Relaxed structures from a DFT study of O on As's site next to Si on As's site in GaAs (F-43m)

They can include metastable forms, forms that only their symmetry keeps from distorting, and reference structures, such as a clean host or a free molecule. Many lattices were held, and may come from another functional. Learned potentials proposed many of the starting structures, and made any amorphous part.

A supercell with the defect (106 As, 108 Ga, 1 O and 1 Si atoms), relaxed in r2SCAN:
216
Lattice="0 0 -17.0037 17.0042 0 0 0 -17.0043 0" pbc="T T T"
Ga 5.694 -16.975 -16.982
Ga 8.533 -2.812 -16.981
As 4.248 -6.978 -15.688
As 1.527 -4.254 -15.684
As 1.428 -15.595 -15.593
As 7.102 -15.566 -15.57
As 12.763 -15.585 -15.586
As 4.252 -12.754 -15.584
As 15.594 -12.752 -15.589
As 9.921 -12.743 -15.586
As 1.425 -9.907 -15.592
As 7.079 -9.906 -15.596
As 12.755 -9.914 -15.588
As 9.916 -7.076 -15.589
As 15.594 -7.079 -15.587
As 12.756 -4.25 -15.585
As 7.079 -4.208 -15.594
As 4.298 -1.426 -15.595
As 9.94 -1.401 -15.57
As 15.601 -1.425 -15.595
Ga 8.512 -16.995 -14.16
Ga 0.006 -14.174 -14.174
Ga 5.669 -14.161 -14.162
Ga 11.342 -14.164 -14.169
Ga 2.838 -11.328 -14.174
Ga 8.5 -11.324 -14.171
Ga 14.172 -11.336 -14.173
Ga 0.005 -8.5 -14.17
Ga 11.334 -8.497 -14.173
Ga 5.666 -8.439 -14.233
Ga 2.838 -5.671 -14.177
Ga 8.489 -5.666 -14.183
Ga 14.178 -5.665 -14.17
Ga 0.067 -2.836 -14.232
Ga 11.345 -2.834 -14.163
Ga 2.838 -0.016 -14.185
Ga 14.182 -0.001 -14.171
Ga 5.693 -2.813 -14.14
As 4.255 -15.596 -12.762
As 15.593 -15.587 -12.753
As 1.423 -12.754 -12.758
As 12.756 -12.751 -12.752
As 7.086 -12.744 -12.751
As 4.257 -9.881 -12.789
As 9.919 -9.914 -12.753
As 15.589 -9.919 -12.756
As 1.422 -7.082 -12.756
As 7.079 -7.076 -12.761
As 12.754 -7.081 -12.757
As 4.255 -4.249 -12.757
As 9.911 -4.247 -12.761
As 15.628 -4.244 -12.79
As 1.428 -1.423 -12.761
As 12.763 -1.417 -12.751
As 9.926 -15.58 -12.746
As 7.102 -1.401 -12.732
Ga 5.669 -16.997 -11.327
Ga 2.838 -14.176 -11.341
Ga 8.503 -14.164 -11.33
Ga 14.173 -14.17 -11.336
Ga 0.003 -11.339 -11.34
Ga 5.667 -11.315 -11.346
Ga 11.336 -11.334 -11.336
Ga 2.84 -8.499 -11.338
Ga 8.497 -8.499 -11.339
Ga 14.167 -8.502 -11.342
Ga 0.004 -5.665 -11.341
Ga 5.666 -5.664 -11.332
Ga 11.332 -5.667 -11.342
Ga 2.841 -2.837 -11.335
Ga 8.507 -2.835 -11.325
Ga 14.193 -2.838 -11.349
Ga 0.006 -0.005 -11.34
Ga 11.342 0 -11.33
As 1.422 -15.592 -9.92
As 7.086 -15.585 -9.91
As 12.756 -15.587 -9.916
As 4.255 -12.757 -9.923
As 9.92 -12.75 -9.916
As 15.589 -12.754 -9.92
As 1.42 -9.922 -9.925
As 7.081 -9.911 -9.916
As 12.752 -9.918 -9.921
As 4.252 -7.084 -9.916
As 9.917 -7.08 -9.923
As 15.584 -7.084 -9.929
As 1.42 -4.252 -9.92
As 7.086 -4.25 -9.915
As 12.749 -4.246 -9.925
As 4.253 -1.415 -9.919
As 9.921 -1.416 -9.909
As 15.594 -1.419 -9.918
Ga 0.003 -14.175 -8.505
Ga 5.667 -14.182 -8.48
Ga 11.336 -14.17 -8.5
Ga 2.839 -11.339 -8.504
Ga 8.497 -11.335 -8.501
Ga 14.168 -11.338 -8.504
Ga 5.668 -8.495 -8.484
Ga 11.329 -8.504 -8.505
Ga 17 -8.504 -8.512
Ga 2.831 -5.67 -8.496
Ga 8.501 -5.671 -8.494
Ga 14.161 -5.673 -8.513
Ga 0.009 -2.837 -8.499
Ga 5.662 -2.835 -8.5
Ga 11.323 -2.838 -8.481
Ga 2.838 -0.004 -8.493
Ga 8.5 -0.002 -8.489
Ga 14.172 -0.004 -8.502
As 9.919 -15.587 -7.08
As 15.589 -15.591 -7.085
As 1.419 -12.759 -7.088
As 12.752 -12.755 -7.084
As 7.081 -12.75 -7.077
As 4.24 -9.918 -7.084
As 9.914 -9.918 -7.084
As 15.585 -9.923 -7.089
As 1.412 -7.101 -7.096
As 7.085 -7.068 -7.077
As 12.744 -7.084 -7.088
As 4.259 -4.253 -7.088
As 15.576 -4.249 -7.096
As 1.425 -1.423 -7.073
As 7.079 -1.426 -7.072
As 12.754 -1.418 -7.08
As 4.257 -15.623 -7.047
As 9.884 -4.243 -7.049
Ga 2.84 -14.173 -5.664
Ga 8.496 -14.173 -5.664
Ga 14.167 -14.177 -5.668
Ga 5.668 -11.319 -5.66
Ga 11.329 -11.34 -5.669
Ga 17 -11.348 -5.67
Ga 8.49 -8.5 -5.666
Ga 14.158 -8.51 -5.676
Ga 11.326 -5.667 -5.665
Ga 16.977 -5.695 -5.706
Ga 2.847 -2.855 -5.664
Ga 14.172 -2.836 -5.661
Ga 0.005 -0.001 -5.666
Ga 11.333 -0.003 -5.664
Ga 2.85 -8.474 -5.637
Ga 5.629 -5.689 -5.634
Ga 8.444 -2.835 -5.599
Ga 5.667 -0.064 -5.604
As 1.411 -9.931 -4.266
Si 4.3 -7.115 -4.283
As 15.575 -7.093 -4.259
As 12.751 -4.251 -4.25
As 1.373 -4.246 -4.272
As 1.421 -15.59 -4.248
As 7.078 -15.595 -4.242
As 12.753 -15.591 -4.247
As 9.917 -12.757 -4.247
As 15.583 -12.764 -4.25
As 4.252 -12.75 -4.25
As 7.084 -9.91 -4.234
As 12.744 -9.922 -4.25
As 9.912 -7.082 -4.249
As 6.997 -4.253 -4.159
As 9.916 -1.419 -4.242
As 15.594 -1.417 -4.246
As 4.249 -1.519 -4.145
Ga 2.632 -5.96 -3.125
Ga 5.626 -8.469 -2.854
Ga 16.977 -8.541 -2.86
Ga 0.003 -14.177 -2.83
Ga 5.665 -14.167 -2.829
Ga 11.331 -14.177 -2.833
Ga 2.83 -11.331 -2.835
Ga 8.499 -11.329 -2.837
Ga 14.16 -11.347 -2.838
Ga 11.326 -8.5 -2.833
Ga 8.489 -5.667 -2.833
Ga 14.165 -5.673 -2.838
Ga 11.336 -2.836 -2.827
Ga 17.002 -2.836 -2.821
Ga 2.837 -0.009 -2.837
Ga 8.489 -0.014 -2.832
Ga 14.177 -0.001 -2.831
Ga 5.567 -2.958 -2.561
As 4.255 -15.592 -1.415
As 9.911 -15.595 -1.413
As 15.626 -15.624 -1.411
As 1.419 -12.755 -1.418
As 12.749 -12.759 -1.412
As 7.086 -12.75 -1.416
As 4.257 -9.923 -1.419
As 9.883 -9.883 -1.411
As 15.576 -9.93 -1.415
As 1.373 -7.106 -1.413
As 12.751 -7.084 -1.417
As 6.997 -6.993 -1.42
As 15.581 -4.252 -1.418
As 9.916 -4.248 -1.414
As 1.525 -1.513 -1.419
As 7.079 -1.424 -1.375
As 12.755 -1.415 -1.416
O 4.552 -3.962 -1.126
Ga 5.568 -5.396 -0.123
Ga 3.124 -2.951 -0.118
Ga 11.345 -16.998 0.001
Ga 2.841 -14.17 -0.003
Ga 8.508 -14.159 0
Ga 14.193 -14.184 -0.003
Ga 0.009 -11.334 -0.002
Ga 5.662 -11.335 -0.001
Ga 11.323 -11.315 -0.004
Ga 2.847 -8.499 -0.021
Ga 14.173 -8.495 -0.001
Ga 8.445 -8.433 -0.001
Ga -0.002 -5.655 -0.002
Ga 11.336 -5.661 -0.001
Ga 14.169 -2.834 0
Ga 0.066 -0.062 -0.001
